Relaxed structures from a DFT study of an adlayer of dmpd on Ru(10-11)

They can include metastable forms and reference structures, such as a clean host or a free molecule. Learned potentials proposed many of the starting structures, and made any amorphous part.

A slab (C14H22Ru96), relaxed in rev-vdW-DF2 with the first 48 atoms held:
132
Lattice="12.7002 0 0 -2.2867 12.4927 0 0 0 27.5" pbc="T T F"
Ru -0.196 1.928 6
Ru 6.154 1.928 6
Ru 1.54 4.01 6
Ru 7.89 4.01 6
Ru 3.275 6.092 6
Ru 9.625 6.092 6
Ru -1.339 8.174 6
Ru 5.011 8.174 6
Ru 0.396 10.256 6
Ru 6.746 10.256 6
Ru 2.132 12.338 6
Ru 8.482 12.338 6
Ru 2.401 1.528 6.343
Ru 8.751 1.528 6.343
Ru 4.136 3.61 6.343
Ru 10.486 3.61 6.343
Ru -0.478 5.692 6.343
Ru 5.872 5.692 6.343
Ru 1.257 7.774 6.343
Ru 7.607 7.774 6.343
Ru 2.993 9.856 6.343
Ru 9.343 9.856 6.343
Ru -1.622 11.938 6.343
Ru 4.728 11.938 6.343
Ru 4.419 1.61 8.058
Ru 10.769 1.61 8.058
Ru -0.196 3.692 8.058
Ru 6.154 3.692 8.058
Ru 1.54 5.774 8.058
Ru 7.89 5.774 8.058
Ru 3.275 7.856 8.058
Ru 9.625 7.856 8.058
Ru -1.339 9.939 8.058
Ru 5.011 9.939 8.058
Ru 0.396 12.021 8.058
Ru 6.746 12.021 8.058
Ru 0.665 1.21 8.401
Ru 7.015 1.21 8.401
Ru 2.401 3.292 8.401
Ru 8.751 3.292 8.401
Ru 4.136 5.374 8.401
Ru 10.486 5.374 8.401
Ru -0.478 7.456 8.401
Ru 5.872 7.456 8.401
Ru 1.257 9.539 8.401
Ru 7.607 9.539 8.401
Ru 2.993 11.621 8.401
Ru 9.343 11.621 8.401
Ru 2.661 1.309 10.148
Ru 6.152 5.462 10.132
Ru 9.628 9.626 10.141
Ru -1.349 11.715 10.141
Ru 9.035 1.3 10.165
Ru 4.412 3.389 10.151
Ru 10.744 3.379 10.156
Ru -0.214 5.469 10.155
Ru 1.539 7.538 10.168
Ru 7.875 7.55 10.154
Ru 3.256 9.626 10.164
Ru 4.993 11.712 10.166
Ru 4.147 7.159 10.45
Ru 7.582 11.284 10.45
Ru 5.273 0.912 10.486
Ru 11.617 0.901 10.465
Ru 0.639 2.989 10.481
Ru 7.023 2.988 10.496
Ru 8.744 5.05 10.49
Ru 2.379 5.065 10.465
Ru 10.49 7.157 10.494
Ru -0.48 9.228 10.496
Ru 5.842 9.244 10.503
Ru 1.25 11.308 10.478
Ru 0.964 0.955 12.14
Ru 7.299 0.953 12.134
Ru 2.696 3.056 12.137
Ru 4.415 5.143 12.11
Ru 10.777 5.132 12.145
Ru 6.199 7.191 12.128
Ru 7.919 9.273 12.129
Ru 3.282 11.38 12.13
Ru 9.622 11.383 12.111
Ru 9.032 3.037 12.23
Ru -0.179 7.175 12.163
Ru 1.519 9.278 12.191
Ru 3.524 0.604 12.421
Ru 11.652 2.671 12.413
Ru 0.644 4.692 12.417
Ru 8.74 6.842 12.425
Ru 9.97 0.528 12.511
Ru 5.26 2.667 12.458
Ru 7.008 4.772 12.484
Ru 2.454 6.749 12.53
Ru 4.162 8.912 12.461
Ru 10.472 8.917 12.456
Ru 5.875 10.944 12.464
Ru -0.48 11.022 12.491
H 7.317 1.252 14.022
H -0.134 7.605 14.045
C 0.831 8.255 14.025
C 8.292 1.882 14.073
C 6.527 3.629 14.233
C 3.335 7.751 14.312
C -0.973 9.959 14.272
H 5.795 2.752 14.362
C 7.939 3.25 14.407
H 3.595 8.862 14.362
H 11.022 9.062 14.38
C 0.445 9.613 14.394
H 5.889 11.684 14.446
C 6.944 12.073 14.355
C 9.408 1.02 14.513
C 1.944 7.4 14.508
H 6.17 4.418 14.909
H 4.067 7.156 14.865
H 7.664 11.433 14.87
H 10.991 2.426 15.046
H -1.339 10.74 14.951
H 9.803 4.137 15.141
H 2.351 10.394 15.119
H 0.654 5.809 15.222
C 10.517 1.502 15.42
C 8.735 4.098 15.382
H 8.358 5.13 15.365
C 1.284 10.401 15.375
H 0.956 11.449 15.411
H 11.302 0.736 15.487
C 1.593 6.315 15.504
H 2.386 5.557 15.565
H 10.139 1.704 16.438
H 8.617 3.704 16.407
H 1.17 9.965 16.386
H 1.451 6.751 16.511

A slab (C14H22Ru96), relaxed in rev-vdW-DF2 with the first 48 atoms held:
132
Lattice="12.7002 0 0 -2.2867 12.4927 0 0 0 27.5" pbc="T T F"
Ru -0.196 1.928 6
Ru 6.154 1.928 6
Ru 1.54 4.01 6
Ru 7.89 4.01 6
Ru 3.275 6.092 6
Ru 9.625 6.092 6
Ru -1.339 8.174 6
Ru 5.011 8.174 6
Ru 0.396 10.256 6
Ru 6.746 10.256 6
Ru 2.132 12.338 6
Ru 8.482 12.338 6
Ru 2.401 1.528 6.343
Ru 8.751 1.528 6.343
Ru 4.136 3.61 6.343
Ru 10.486 3.61 6.343
Ru -0.478 5.692 6.343
Ru 5.872 5.692 6.343
Ru 1.257 7.774 6.343
Ru 7.607 7.774 6.343
Ru 2.993 9.856 6.343
Ru 9.343 9.856 6.343
Ru -1.622 11.938 6.343
Ru 4.728 11.938 6.343
Ru 4.419 1.61 8.058
Ru 10.769 1.61 8.058
Ru -0.196 3.692 8.058
Ru 6.154 3.692 8.058
Ru 1.54 5.774 8.058
Ru 7.89 5.774 8.058
Ru 3.275 7.856 8.058
Ru 9.625 7.856 8.058
Ru -1.339 9.939 8.058
Ru 5.011 9.939 8.058
Ru 0.396 12.021 8.058
Ru 6.746 12.021 8.058
Ru 0.665 1.21 8.401
Ru 7.015 1.21 8.401
Ru 2.401 3.292 8.401
Ru 8.751 3.292 8.401
Ru 4.136 5.374 8.401
Ru 10.486 5.374 8.401
Ru -0.478 7.456 8.401
Ru 5.872 7.456 8.401
Ru 1.257 9.539 8.401
Ru 7.607 9.539 8.401
Ru 2.993 11.621 8.401
Ru 9.343 11.621 8.401
Ru 2.667 1.305 10.149
Ru 4.405 3.384 10.133
Ru 6.138 5.465 10.145
Ru -1.366 11.717 10.127
Ru 9.029 1.291 10.166
Ru 10.751 3.383 10.154
Ru -0.199 5.463 10.15
Ru 1.53 7.543 10.152
Ru 7.875 7.546 10.158
Ru 3.266 9.635 10.155
Ru 9.631 9.621 10.174
Ru 5.004 11.72 10.155
Ru 5.276 0.903 10.466
Ru 11.621 0.894 10.489
Ru 0.652 2.965 10.486
Ru 7.002 2.986 10.492
Ru 2.398 5.054 10.472
Ru 8.725 5.056 10.501
Ru 10.464 7.142 10.47
Ru 4.134 7.157 10.475
Ru -0.496 9.246 10.493
Ru 5.859 9.24 10.487
Ru 1.227 11.311 10.486
Ru 7.614 11.284 10.468
Ru 2.709 3.047 12.14
Ru 10.804 5.109 12.12
Ru 4.403 5.158 12.128
Ru -0.145 7.19 12.117
Ru 6.167 7.207 12.137
Ru 1.58 9.274 12.129
Ru 7.888 9.283 12.129
Ru 3.272 11.37 12.125
Ru 9.646 11.356 12.149
Ru 0.993 0.968 12.155
Ru 7.304 1 12.181
Ru 9.075 3.052 12.162
Ru 3.563 0.606 12.41
Ru 11.671 2.678 12.412
Ru 0.675 4.74 12.424
Ru 2.4 6.822 12.436
Ru 4.135 8.906 12.431
Ru 9.949 0.545 12.516
Ru 5.245 2.667 12.488
Ru 6.99 4.756 12.45
Ru 8.724 6.8 12.458
Ru -0.422 10.968 12.536
Ru 5.844 10.954 12.466
Ru 10.494 8.827 12.573
C 8.158 1.9 13.999
H 8.633 2.967 14.022
H 9.889 11.601 14.146
C -1.71 11.859 14.121
C 6.178 3.386 14.267
C 10.103 7.481 14.28
H 5.72 11.589 14.335
C 6.78 12.017 14.294
C 6.759 2.051 14.391
H 6.939 4.238 14.374
H 0.714 0.399 14.492
C 9.187 0.953 14.487
H 10.949 6.808 14.472
H 9.122 7.011 14.569
C -1.147 9.44 14.561
C -0.791 10.853 14.641
H -0.301 8.759 14.728
C 10.223 8.877 14.686
H 5.342 3.621 14.938
H 7.464 11.4 14.878
H 6.273 0.043 15.109
H 8.127 9.278 15.052
H 10.525 2.487 15.24
H 0.71 12.273 15.276
C 6.145 1.096 15.391
H 5.068 1.286 15.491
C 10.169 1.479 15.512
C 9.112 9.482 15.504
H 1.187 10.563 15.463
C 0.345 11.268 15.542
H 11.045 0.822 15.611
H 9.225 10.562 15.656
H 6.616 1.249 16.38
H 9.684 1.549 16.504
H 9.123 9.013 16.505
H 0.012 11.29 16.597

A slab (C21H33Ru96), relaxed in rev-vdW-DF2 with the first 48 atoms held:
150
Lattice="12.7002 0 0 -2.2867 12.4927 0 0 0 27.5" pbc="T T F"
Ru -0.196 1.928 6
Ru 6.154 1.928 6
Ru 1.54 4.01 6
Ru 7.89 4.01 6
Ru 3.275 6.092 6
Ru 9.625 6.092 6
Ru -1.339 8.174 6
Ru 5.011 8.174 6
Ru 0.396 10.256 6
Ru 6.746 10.256 6
Ru 2.132 12.338 6
Ru 8.482 12.338 6
Ru 2.401 1.528 6.343
Ru 8.751 1.528 6.343
Ru 4.136 3.61 6.343
Ru 10.486 3.61 6.343
Ru -0.478 5.692 6.343
Ru 5.872 5.692 6.343
Ru 1.257 7.774 6.343
Ru 7.607 7.774 6.343
Ru 2.993 9.856 6.343
Ru 9.343 9.856 6.343
Ru -1.622 11.938 6.343
Ru 4.728 11.938 6.343
Ru 4.419 1.61 8.058
Ru 10.769 1.61 8.058
Ru -0.196 3.692 8.058
Ru 6.154 3.692 8.058
Ru 1.54 5.774 8.058
Ru 7.89 5.774 8.058
Ru 3.275 7.856 8.058
Ru 9.625 7.856 8.058
Ru -1.339 9.939 8.058
Ru 5.011 9.939 8.058
Ru 0.396 12.021 8.058
Ru 6.746 12.021 8.058
Ru 0.665 1.21 8.401
Ru 7.015 1.21 8.401
Ru 2.401 3.292 8.401
Ru 8.751 3.292 8.401
Ru 4.136 5.374 8.401
Ru 10.486 5.374 8.401
Ru -0.478 7.456 8.401
Ru 5.872 7.456 8.401
Ru 1.257 9.539 8.401
Ru 7.607 9.539 8.401
Ru 2.993 11.621 8.401
Ru 9.343 11.621 8.401
Ru 2.658 1.3 10.142
Ru 4.407 3.382 10.135
Ru 6.129 5.464 10.142
Ru 7.878 7.546 10.135
Ru 9.6 9.628 10.142
Ru -1.351 11.71 10.135
Ru 9.021 1.312 10.154
Ru 10.772 3.381 10.175
Ru -0.208 5.476 10.154
Ru 1.543 7.545 10.175
Ru 3.263 9.64 10.154
Ru 5.014 11.71 10.175
Ru 11.61 0.895 10.449
Ru 2.38 5.059 10.449
Ru 5.852 9.223 10.449
Ru 5.261 0.896 10.499
Ru 0.649 2.994 10.476
Ru 7.015 2.97 10.491
Ru 8.733 5.06 10.499
Ru 10.486 7.134 10.491
Ru 4.121 7.159 10.477
Ru -0.497 9.224 10.499
Ru 1.257 11.299 10.491
Ru 7.592 11.323 10.477
Ru 0.984 0.944 12.123
Ru 2.682 3.049 12.109
Ru 4.455 5.109 12.123
Ru 6.153 7.214 12.109
Ru 7.926 9.273 12.123
Ru 9.624 11.378 12.109
Ru 7.335 0.973 12.151
Ru 9.062 3.077 12.191
Ru 10.806 5.138 12.151
Ru -0.167 7.241 12.191
Ru 1.577 9.302 12.151
Ru 3.304 11.405 12.191
Ru 9.925 0.56 12.435
Ru 5.259 2.666 12.444
Ru 0.695 4.724 12.435
Ru 8.73 6.83 12.444
Ru 4.167 8.888 12.435
Ru -0.499 10.995 12.444
Ru 3.514 0.579 12.5
Ru 11.734 2.618 12.545
Ru 6.985 4.743 12.5
Ru 2.505 6.782 12.545
Ru 10.457 8.907 12.5
Ru 5.976 10.947 12.544
H 6.946 0.819 14.001
C 9.912 3.925 14.006
H 10.417 4.984 14.001
C 0.683 8.089 14.006
H 1.188 9.148 14.001
C 4.154 12.253 14.006
H 9.81 1.095 14.277
C 4.493 1.315 14.258
C 10.866 1.547 14.262
H 5.274 2.157 14.337
H 0.58 5.258 14.276
C 7.963 5.48 14.258
C 1.636 5.711 14.262
H 8.745 6.321 14.337
H 4.051 9.423 14.277
C -1.266 9.644 14.258
C 5.108 9.875 14.262
H -0.484 10.485 14.337
C 8.528 4.143 14.421
C -0.701 8.308 14.421
C 2.77 12.472 14.421
C 10.933 2.971 14.525
C 1.703 7.134 14.525
C 5.175 11.299 14.525
H 11.557 0.924 14.838
H 2.328 5.087 14.838
H 5.799 9.252 14.838
H 3.676 1.579 14.943
H 7.147 5.743 14.942
H 10.618 9.907 14.942
H 8.127 2.197 15.299
H -1.101 6.361 15.299
H 2.369 10.525 15.298
C 7.927 3.258 15.483
H 6.838 3.398 15.547
C -1.302 7.422 15.483
H 10.309 7.561 15.546
C 2.168 11.586 15.483
H 1.08 11.726 15.546
H 8.578 0.308 15.645
H -0.653 4.473 15.646
H 2.82 8.636 15.645
H 0.036 2.834 15.726
C 11.797 3.405 15.689
H 3.506 6.996 15.727
C 2.568 7.569 15.689
H 6.977 11.161 15.727
C 6.039 11.734 15.689
H 8.364 3.52 16.465
H -0.867 7.685 16.466
H 2.605 11.848 16.465
H 11.254 3.236 16.638
H 2.024 7.402 16.638
H 5.495 11.566 16.638

A slab (C21H33Ru96), relaxed in rev-vdW-DF2 with the first 48 atoms held:
150
Lattice="12.7002 0 0 -2.2867 12.4927 0 0 0 27.5" pbc="T T F"
Ru -0.196 1.928 6
Ru 6.154 1.928 6
Ru 1.54 4.01 6
Ru 7.89 4.01 6
Ru 3.275 6.092 6
Ru 9.625 6.092 6
Ru -1.339 8.174 6
Ru 5.011 8.174 6
Ru 0.396 10.256 6
Ru 6.746 10.256 6
Ru 2.132 12.338 6
Ru 8.482 12.338 6
Ru 2.401 1.528 6.343
Ru 8.751 1.528 6.343
Ru 4.136 3.61 6.343
Ru 10.486 3.61 6.343
Ru -0.478 5.692 6.343
Ru 5.872 5.692 6.343
Ru 1.257 7.774 6.343
Ru 7.607 7.774 6.343
Ru 2.993 9.856 6.343
Ru 9.343 9.856 6.343
Ru -1.622 11.938 6.343
Ru 4.728 11.938 6.343
Ru 4.419 1.61 8.058
Ru 10.769 1.61 8.058
Ru -0.196 3.692 8.058
Ru 6.154 3.692 8.058
Ru 1.54 5.774 8.058
Ru 7.89 5.774 8.058
Ru 3.275 7.856 8.058
Ru 9.625 7.856 8.058
Ru -1.339 9.939 8.058
Ru 5.011 9.939 8.058
Ru 0.396 12.021 8.058
Ru 6.746 12.021 8.058
Ru 0.665 1.21 8.401
Ru 7.015 1.21 8.401
Ru 2.401 3.292 8.401
Ru 8.751 3.292 8.401
Ru 4.136 5.374 8.401
Ru 10.486 5.374 8.401
Ru -0.478 7.456 8.401
Ru 5.872 7.456 8.401
Ru 1.257 9.539 8.401
Ru 7.607 9.539 8.401
Ru 2.993 11.621 8.401
Ru 9.343 11.621 8.401
Ru 10.757 3.392 10.118
Ru 6.148 5.474 10.149
Ru 3.258 9.632 10.136
Ru 9.608 9.637 10.141
Ru -1.362 11.73 10.128
Ru 4.997 11.709 10.139
Ru 2.677 1.294 10.178
Ru 9.018 1.313 10.155
Ru 4.41 3.388 10.152
Ru -0.215 5.455 10.168
Ru 7.891 7.539 10.165
Ru 1.526 7.553 10.152
Ru 5.274 0.921 10.458
Ru 11.627 0.908 10.502
Ru 0.652 2.965 10.512
Ru 7.009 3.001 10.5
Ru 8.735 5.044 10.466
Ru 2.383 5.073 10.469
Ru 10.477 7.136 10.474
Ru 4.128 7.154 10.472
Ru -0.495 9.241 10.482
Ru 5.86 9.232 10.487
Ru 1.226 11.31 10.488
Ru 7.602 11.303 10.493
Ru 7.337 0.957 12.115
Ru 2.712 3.044 12.121
Ru 9.059 2.999 12.147
Ru 4.447 5.129 12.106
Ru 10.791 5.126 12.133
Ru -0.199 7.239 12.123
Ru 1.58 9.269 12.123
Ru 9.641 11.349 12.141
Ru 3.285 11.372 12.093
Ru 0.994 0.945 12.161
Ru 6.167 7.248 12.159
Ru 7.926 9.292 12.157
Ru 9.876 0.539 12.412
Ru 5.313 2.692 12.449
Ru 10.499 8.896 12.399
Ru 5.865 11.005 12.441
Ru 11.662 2.61 12.532
Ru 7.006 4.722 12.459
Ru 2.408 6.84 12.455
Ru 8.812 6.804 12.54
Ru 4.118 8.91 12.505
Ru -0.455 10.922 12.547
Ru 3.638 0.591 12.595
Ru 0.719 4.756 12.57
C 10.443 3.75 14.011
C 6.954 8.163 13.965
H 7.439 9.232 13.989
H 10.478 4.89 14.057
H 0.943 0.616 14.22
C 5.003 1.203 14.241
C -1.4 11.987 14.223
C 1.881 5.439 14.309
H 6.821 5.37 14.32
C 7.882 5.8 14.306
C 5.019 9.701 14.274
H 5.84 0.499 14.377
H 9.439 3.413 14.353
C 5.563 8.352 14.39
H 5.803 10.537 14.367
C 7.981 7.233 14.489
C 1.102 11.884 14.519
H 5.289 2.247 14.554
C 11.572 3.058 14.624
C 0.192 3.68 14.572
H 2.686 4.736 14.557
H 2.156 6.497 14.567
H 1.938 11.172 14.61
H 10.332 11.649 14.619
C 3.688 0.791 14.719
C 0.507 5.094 14.657
C -0.214 11.26 14.651
H 1.008 2.992 14.796
H -0.393 7.068 14.812
H 8.542 5.202 14.943
H 4.195 9.961 14.952
H 5.021 6.36 15.101
H 10.428 1.355 15.308
H 9.213 8.808 15.313
H -1.26 9.495 15.344
H 3.027 2.736 15.391
C -0.339 6.117 15.372
C 4.972 7.412 15.416
H 0.515 9.383 15.425
C 11.298 1.959 15.618
H 11.339 5.766 15.555
H 3.918 7.659 15.606
C 8.883 7.787 15.569
C -0.342 10.062 15.557
H 12.16 1.287 15.734
C 2.956 1.679 15.686
H 9.775 7.165 15.723
H 1.901 1.408 15.817
H 0.118 6.331 16.357
H 5.524 7.51 16.37
H 8.335 7.842 16.529
H 11.079 2.39 16.613
H -0.369 10.381 16.618
H 3.437 1.581 16.677

A slab (C21H33Ru96), relaxed in rev-vdW-DF2 with the first 48 atoms held:
150
Lattice="12.7002 0 0 -2.2867 12.4927 0 0 0 27.5" pbc="T T F"
Ru -0.196 1.928 6
Ru 6.154 1.928 6
Ru 1.54 4.01 6
Ru 7.89 4.01 6
Ru 3.275 6.092 6
Ru 9.625 6.092 6
Ru -1.339 8.174 6
Ru 5.011 8.174 6
Ru 0.396 10.256 6
Ru 6.746 10.256 6
Ru 2.132 12.338 6
Ru 8.482 12.338 6
Ru 2.401 1.528 6.343
Ru 8.751 1.528 6.343
Ru 4.136 3.61 6.343
Ru 10.486 3.61 6.343
Ru -0.478 5.692 6.343
Ru 5.872 5.692 6.343
Ru 1.257 7.774 6.343
Ru 7.607 7.774 6.343
Ru 2.993 9.856 6.343
Ru 9.343 9.856 6.343
Ru -1.622 11.938 6.343
Ru 4.728 11.938 6.343
Ru 4.419 1.61 8.058
Ru 10.769 1.61 8.058
Ru -0.196 3.692 8.058
Ru 6.154 3.692 8.058
Ru 1.54 5.774 8.058
Ru 7.89 5.774 8.058
Ru 3.275 7.856 8.058
Ru 9.625 7.856 8.058
Ru -1.339 9.939 8.058
Ru 5.011 9.939 8.058
Ru 0.396 12.021 8.058
Ru 6.746 12.021 8.058
Ru 0.665 1.21 8.401
Ru 7.015 1.21 8.401
Ru 2.401 3.292 8.401
Ru 8.751 3.292 8.401
Ru 4.136 5.374 8.401
Ru 10.486 5.374 8.401
Ru -0.478 7.456 8.401
Ru 5.872 7.456 8.401
Ru 1.257 9.539 8.401
Ru 7.607 9.539 8.401
Ru 2.993 11.621 8.401
Ru 9.343 11.621 8.401
Ru 2.674 1.298 10.138
Ru 9.016 1.308 10.149
Ru 4.393 3.381 10.146
Ru 10.781 3.373 10.138
Ru -0.215 5.446 10.142
Ru 6.151 5.472 10.146
Ru 1.519 7.557 10.149
Ru 3.256 9.637 10.142
Ru -1.345 11.722 10.145
Ru 4.992 11.708 10.147
Ru 7.892 7.533 10.171
Ru 9.608 9.626 10.158
Ru 5.279 0.924 10.455
Ru 11.617 0.884 10.485
Ru 0.681 2.986 10.495
Ru 7.009 2.996 10.479
Ru 8.747 5.039 10.468
Ru 2.393 5.083 10.456
Ru 10.478 7.126 10.492
Ru 4.14 7.161 10.46
Ru -0.5 9.241 10.484
Ru 5.862 9.228 10.487
Ru 1.247 11.327 10.498
Ru 7.598 11.294 10.502
Ru 0.981 0.956 12.114
Ru 7.327 0.97 12.11
Ru 9.05 3.009 12.133
Ru 4.437 5.132 12.097
Ru -0.163 7.176 12.129
Ru 1.569 9.27 12.131
Ru 3.285 11.399 12.141
Ru 2.724 3.024 12.182
Ru 10.814 5.097 12.162
Ru 6.169 7.235 12.16
Ru 7.92 9.278 12.171
Ru 9.646 11.359 12.16
Ru 9.863 0.533 12.409
Ru 5.295 2.678 12.401
Ru 2.396 6.835 12.399
Ru 10.509 8.853 12.402
Ru 5.875 10.991 12.444
Ru 6.983 4.7 12.454
Ru 4.117 8.901 12.485
Ru 3.582 0.582 12.571
Ru 11.664 2.554 12.586
Ru 0.718 4.748 12.555
Ru 8.814 6.775 12.555
Ru -0.468 10.92 12.59
C 10.285 3.64 14.048
C 6.941 8.086 13.985
H 7.434 9.147 14.02
H 3.188 11.447 14.097
H 2.457 3.06 14.185
H 9.201 3.419 14.232
C 1.981 4.093 14.191
H 10.487 4.725 14.245
C 2.614 12.431 14.155
H 6.768 5.282 14.281
C 7.841 5.713 14.272
C 5.001 9.615 14.287
C -1.741 11.518 14.348
C 5.544 8.267 14.381
H 5.781 10.449 14.384
C 7.938 7.133 14.519
C 0.669 10.946 14.524
H 9.923 11.174 14.53
H 0.684 0.08 14.588
H 5.532 0.707 14.614
C -0.124 2.843 14.614
C 0.593 4.135 14.612
H 2.667 4.836 14.611
H 10.797 8.764 14.645
H 1.39 10.117 14.648
C 1.248 12.298 14.618
C 11.165 2.652 14.665
C -0.698 10.573 14.697
H 9.642 1.121 14.885
H 8.483 5.106 14.917
H 0.471 1.992 14.97
H 4.183 9.851 14.98
H 5.061 6.256 15.08
H -0.185 8.509 15.065
C -1.033 9.198 15.191
C 10.553 1.49 15.4
C 4.909 7.306 15.362
H 3.825 7.482 15.427
H 11.262 0.659 15.504
H 0.786 6.102 15.493
C 0.196 5.184 15.633
H -0.867 5.457 15.568
C 3.103 0.714 15.749
H 3.585 1.698 15.666
C 8.725 7.591 15.726
H 8.944 8.667 15.675
H 2.017 0.865 15.8
H 9.671 7.042 15.841
H -1.326 9.221 16.258
H 10.244 1.804 16.415
H 5.345 7.461 16.368
H 8.123 7.42 16.639
H 3.406 0.265 16.714
H 0.378 4.8 16.656

A slab (C21H33Ru96), relaxed in rev-vdW-DF2 with the first 48 atoms held:
150
Lattice="12.7002 0 0 -2.2867 12.4927 0 0 0 27.5" pbc="T T F"
Ru -0.196 1.928 6
Ru 6.154 1.928 6
Ru 1.54 4.01 6
Ru 7.89 4.01 6
Ru 3.275 6.092 6
Ru 9.625 6.092 6
Ru -1.339 8.174 6
Ru 5.011 8.174 6
Ru 0.396 10.256 6
Ru 6.746 10.256 6
Ru 2.132 12.338 6
Ru 8.482 12.338 6
Ru 2.401 1.528 6.343
Ru 8.751 1.528 6.343
Ru 4.136 3.61 6.343
Ru 10.486 3.61 6.343
Ru -0.478 5.692 6.343
Ru 5.872 5.692 6.343
Ru 1.257 7.774 6.343
Ru 7.607 7.774 6.343
Ru 2.993 9.856 6.343
Ru 9.343 9.856 6.343
Ru -1.622 11.938 6.343
Ru 4.728 11.938 6.343
Ru 4.419 1.61 8.058
Ru 10.769 1.61 8.058
Ru -0.196 3.692 8.058
Ru 6.154 3.692 8.058
Ru 1.54 5.774 8.058
Ru 7.89 5.774 8.058
Ru 3.275 7.856 8.058
Ru 9.625 7.856 8.058
Ru -1.339 9.939 8.058
Ru 5.011 9.939 8.058
Ru 0.396 12.021 8.058
Ru 6.746 12.021 8.058
Ru 0.665 1.21 8.401
Ru 7.015 1.21 8.401
Ru 2.401 3.292 8.401
Ru 8.751 3.292 8.401
Ru 4.136 5.374 8.401
Ru 10.486 5.374 8.401
Ru -0.478 7.456 8.401
Ru 5.872 7.456 8.401
Ru 1.257 9.539 8.401
Ru 7.607 9.539 8.401
Ru 2.993 11.621 8.401
Ru 9.343 11.621 8.401
Ru 2.663 1.308 10.15
Ru 4.404 3.385 10.136
Ru -0.204 5.475 10.137
Ru 6.143 5.466 10.142
Ru 1.513 7.545 10.124
Ru -1.37 11.717 10.127
Ru 5.002 11.718 10.148
Ru 9.027 1.289 10.165
Ru 10.748 3.386 10.151
Ru 7.876 7.553 10.156
Ru 3.259 9.635 10.159
Ru 9.629 9.626 10.17
Ru 5.274 0.902 10.46
Ru 11.617 0.908 10.497
Ru 0.647 2.989 10.502
Ru 7.005 2.986 10.487
Ru 2.388 5.066 10.484
Ru 8.73 5.055 10.501
Ru 10.474 7.134 10.476
Ru 4.12 7.158 10.476
Ru -0.484 9.238 10.504
Ru 5.847 9.24 10.488
Ru 1.229 11.299 10.494
Ru 7.608 11.285 10.467
Ru 2.735 3.036 12.137
Ru 4.431 5.138 12.112
Ru 10.776 5.116 12.113
Ru -0.163 7.186 12.095
Ru 6.182 7.199 12.13
Ru 1.572 9.278 12.149
Ru 7.896 9.281 12.126
Ru 3.273 11.396 12.116
Ru 9.647 11.354 12.145
Ru 1.007 0.962 12.153
Ru 7.308 0.994 12.167
Ru 9.063 3.042 12.162
Ru 3.57 0.6 12.41
Ru 11.649 2.644 12.409
Ru 7.001 4.755 12.449
Ru 4.168 8.927 12.442
Ru 9.943 0.541 12.523
Ru 5.26 2.661 12.493
Ru 2.458 6.797 12.53
Ru 8.726 6.808 12.459
Ru -0.425 10.965 12.547
Ru 5.843 10.952 12.457
Ru 0.67 4.651 12.558
Ru 10.496 8.833 12.589
C 8.127 1.879 13.983
H 8.609 2.946 14.012
H 9.827 11.656 14.113
C -1.767 11.91 14.071
C 2.661 8.269 14.209
C 6.173 3.394 14.278
C 10.063 7.538 14.307
H 5.678 11.576 14.306
C 6.745 12 14.276
H 0.647 0.462 14.425
C 6.728 2.048 14.381
H 6.95 4.233 14.377
H 1.761 8.881 14.44
C 9.146 0.933 14.493
C -0.287 4.354 14.513
C 1.393 6.167 14.539
H 10.91 6.884 14.544
H 3.573 8.832 14.54
H 0.505 6.817 14.58
C 2.66 6.856 14.641
H 9.083 7.061 14.582
C -1.203 9.51 14.585
C -0.851 10.926 14.642
C 1.094 4.746 14.688
H 11.613 5.074 14.726
C 10.164 8.943 14.686
H -0.541 3.339 14.846
H 3.004 3.679 14.758
H -0.369 8.836 14.82
H 7.417 11.381 14.869
H 5.36 3.631 14.975
H 8.063 9.328 15.032
H 6.221 0.043 15.085
H 4.748 6.965 15.135
H 4.112 5.316 15.164
H 1.597 2.746 15.281
C 2.049 3.749 15.303
H 0.609 12.38 15.288
C 6.109 1.095 15.38
H 10.303 2.493 15.45
C 3.868 6.358 15.395
H 5.034 1.297 15.489
C 9.043 9.548 15.488
C 10.054 1.431 15.596
H 9.145 10.63 15.626
H 1.077 10.691 15.609
C 0.228 11.39 15.588
H 10.99 0.856 15.653
H 6.589 1.232 16.368
H 2.264 4.009 16.356
H 3.696 6.436 16.485
H 9.052 9.093 16.496
H 9.544 1.342 16.574
H -0.17 11.471 16.619
